Relaxed structures from a DFT study of atomic Cl adsorbed on Si-terminated CoSi2(111)

They can include metastable forms and reference structures, such as a clean host or a free molecule. Learned potentials proposed many of the starting structures, and made any amorphous part.

A slab (ClCo36Si72), relaxed in rev-vdW-DF2 with the first 54 atoms held:
109
Lattice="11.3475 0 0 -5.6737 9.8272 0 0 0 25" pbc="T T F"
Si 0 2.184 6
Si 3.783 2.184 6
Si 7.565 2.184 6
Si -1.891 5.46 6
Si 1.891 5.46 6
Si 5.674 5.46 6
Si -3.782 8.735 6
Si 0 8.735 6
Si 3.783 8.735 6
Co 1.891 1.092 6.772
Co 5.674 1.092 6.772
Co 9.456 1.092 6.772
Co 0 4.368 6.772
Co 3.783 4.368 6.772
Co 7.565 4.368 6.772
Co -1.891 7.643 6.772
Co 1.891 7.643 6.772
Co 5.674 7.643 6.772
Si 0 0 7.544
Si 3.783 0 7.544
Si 7.565 0 7.544
Si -1.891 3.276 7.544
Si 1.891 3.276 7.544
Si 5.674 3.276 7.544
Si -3.783 6.552 7.544
Si 0 6.552 7.544
Si 3.783 6.552 7.544
Si 1.891 1.092 9.088
Si 5.674 1.092 9.088
Si 9.456 1.092 9.088
Si 0 4.368 9.088
Si 3.783 4.368 9.088
Si 7.565 4.368 9.088
Si -1.891 7.643 9.088
Si 1.891 7.643 9.088
Si 5.674 7.643 9.088
Co 0 0 9.861
Co 3.783 0 9.861
Co 7.565 0 9.861
Co -1.891 3.276 9.861
Co 1.891 3.276 9.861
Co 5.674 3.276 9.861
Co -3.783 6.552 9.861
Co 0 6.552 9.861
Co 3.783 6.552 9.861
Si 0 2.184 10.633
Si 3.783 2.184 10.633
Si 7.565 2.184 10.633
Si -1.891 5.46 10.633
Si 1.891 5.46 10.633
Si 5.674 5.46 10.633
Si -3.782 8.735 10.633
Si 0 8.735 10.633
Si 3.783 8.735 10.633
Si -1.855 3.26 12.194
Si 1.919 3.259 12.187
Si 5.707 3.262 12.187
Si -3.739 6.526 12.194
Si 0.031 6.527 12.194
Si 3.801 6.528 12.195
Si -5.645 9.822 12.195
Si -1.863 9.805 12.187
Si 1.922 9.809 12.188
Co 3.812 2.166 12.921
Co 7.595 2.168 12.928
Co 5.705 5.447 12.929
Co -3.757 8.714 12.929
Co 0.029 8.716 12.928
Co 3.809 8.719 12.937
Co 0.029 2.185 12.963
Co -1.849 5.434 12.961
Co 1.904 5.433 12.963
Si 1.917 1.08 13.697
Si 5.702 1.075 13.693
Si 9.48 1.081 13.711
Si 3.805 4.35 13.697
Si 7.588 4.351 13.709
Si -1.866 7.63 13.709
Si 1.912 7.627 13.711
Si 5.695 7.63 13.708
Si 0.02 4.355 13.79
Si 3.847 2.145 15.216
Si 7.575 2.167 15.235
Si 5.687 5.447 15.239
Si -3.766 8.728 15.239
Si 0.018 8.732 15.235
Si 0.033 2.186 15.279
Si -1.864 5.442 15.279
Si 1.905 5.428 15.279
Si 3.799 8.724 15.253
Co 1.924 1.084 15.993
Co 5.708 1.07 16.002
Co 9.484 1.081 16.015
Co 3.804 4.341 15.993
Co 7.57 4.366 16.012
Co -1.889 7.638 16.012
Co 1.913 7.622 16.015
Co 5.69 7.632 16.013
Co -0.002 4.367 16.16
Si 2.003 3.209 16.701
Si 9.38 3.232 16.667
Si 5.684 3.258 16.691
Si 3.807 6.533 16.676
Si -0.002 6.637 16.667
Si 7.562 6.552 16.692
Si -5.648 9.813 16.676
Si -1.872 9.825 16.691
Si 1.91 9.815 16.702
Cl 0.787 3.913 18.401

A slab (ClCo36Si72), relaxed in rev-vdW-DF2 with the first 54 atoms held:
109
Lattice="11.3475 0 0 -5.6737 9.8272 0 0 0 25" pbc="T T F"
Si 0 2.184 6
Si 3.783 2.184 6
Si 7.565 2.184 6
Si -1.891 5.46 6
Si 1.891 5.46 6
Si 5.674 5.46 6
Si -3.782 8.735 6
Si 0 8.735 6
Si 3.783 8.735 6
Co 1.891 1.092 6.772
Co 5.674 1.092 6.772
Co 9.456 1.092 6.772
Co 0 4.368 6.772
Co 3.783 4.368 6.772
Co 7.565 4.368 6.772
Co -1.891 7.643 6.772
Co 1.891 7.643 6.772
Co 5.674 7.643 6.772
Si 0 0 7.544
Si 3.783 0 7.544
Si 7.565 0 7.544
Si -1.891 3.276 7.544
Si 1.891 3.276 7.544
Si 5.674 3.276 7.544
Si -3.783 6.552 7.544
Si 0 6.552 7.544
Si 3.783 6.552 7.544
Si 1.891 1.092 9.088
Si 5.674 1.092 9.088
Si 9.456 1.092 9.088
Si 0 4.368 9.088
Si 3.783 4.368 9.088
Si 7.565 4.368 9.088
Si -1.891 7.643 9.088
Si 1.891 7.643 9.088
Si 5.674 7.643 9.088
Co 0 0 9.861
Co 3.783 0 9.861
Co 7.565 0 9.861
Co -1.891 3.276 9.861
Co 1.891 3.276 9.861
Co 5.674 3.276 9.861
Co -3.783 6.552 9.861
Co 0 6.552 9.861
Co 3.783 6.552 9.861
Si 0 2.184 10.633
Si 3.783 2.184 10.633
Si 7.565 2.184 10.633
Si -1.891 5.46 10.633
Si 1.891 5.46 10.633
Si 5.674 5.46 10.633
Si -3.782 8.735 10.633
Si 0 8.735 10.633
Si 3.783 8.735 10.633
Si -1.857 3.256 12.193
Si 1.925 3.256 12.194
Si 5.708 3.255 12.192
Si -3.75 6.532 12.18
Si 0.034 6.532 12.193
Si 3.816 6.53 12.192
Si -5.638 9.808 12.192
Si -1.856 9.808 12.192
Si 1.926 9.807 12.188
Co 0.032 2.166 12.944
Co 3.813 2.166 12.944
Co 7.597 2.161 12.932
Co -1.859 5.441 12.949
Co 1.922 5.441 12.944
Co 5.703 5.439 12.947
Co -3.75 8.72 12.948
Co 0.036 8.719 12.933
Co 3.811 8.719 12.931
Si 1.917 1.077 13.711
Si 5.7 1.077 13.707
Si 9.483 1.076 13.706
Si 0.027 4.352 13.711
Si 3.808 4.352 13.711
Si 7.591 4.353 13.685
Si -1.865 7.628 13.684
Si 1.919 7.628 13.706
Si 5.701 7.627 13.683
Si 7.593 2.156 15.243
Si 0.039 8.726 15.243
Si 3.8 8.725 15.243
Si 0.026 2.167 15.261
Si 3.811 2.166 15.261
Si -1.866 5.444 15.28
Si 1.918 5.444 15.261
Si 5.701 5.443 15.277
Si -3.755 8.717 15.278
Co 1.916 1.08 16.016
Co 5.703 1.075 16.012
Co 9.479 1.074 16.011
Co 3.804 4.35 16.016
Co 7.589 4.342 15.965
Co 0.028 4.351 16.015
Co -1.857 7.634 15.963
Co 1.918 7.632 16.01
Co 5.691 7.632 15.962
Si -1.877 3.258 16.672
Si 1.91 3.263 16.692
Si 5.699 3.259 16.671
Si -3.763 6.539 16.739
Si 0.023 6.546 16.67
Si 3.802 6.545 16.671
Si -5.659 9.812 16.671
Si -1.864 9.814 16.669
Si 1.912 9.815 16.695
Cl -3.753 6.537 18.844
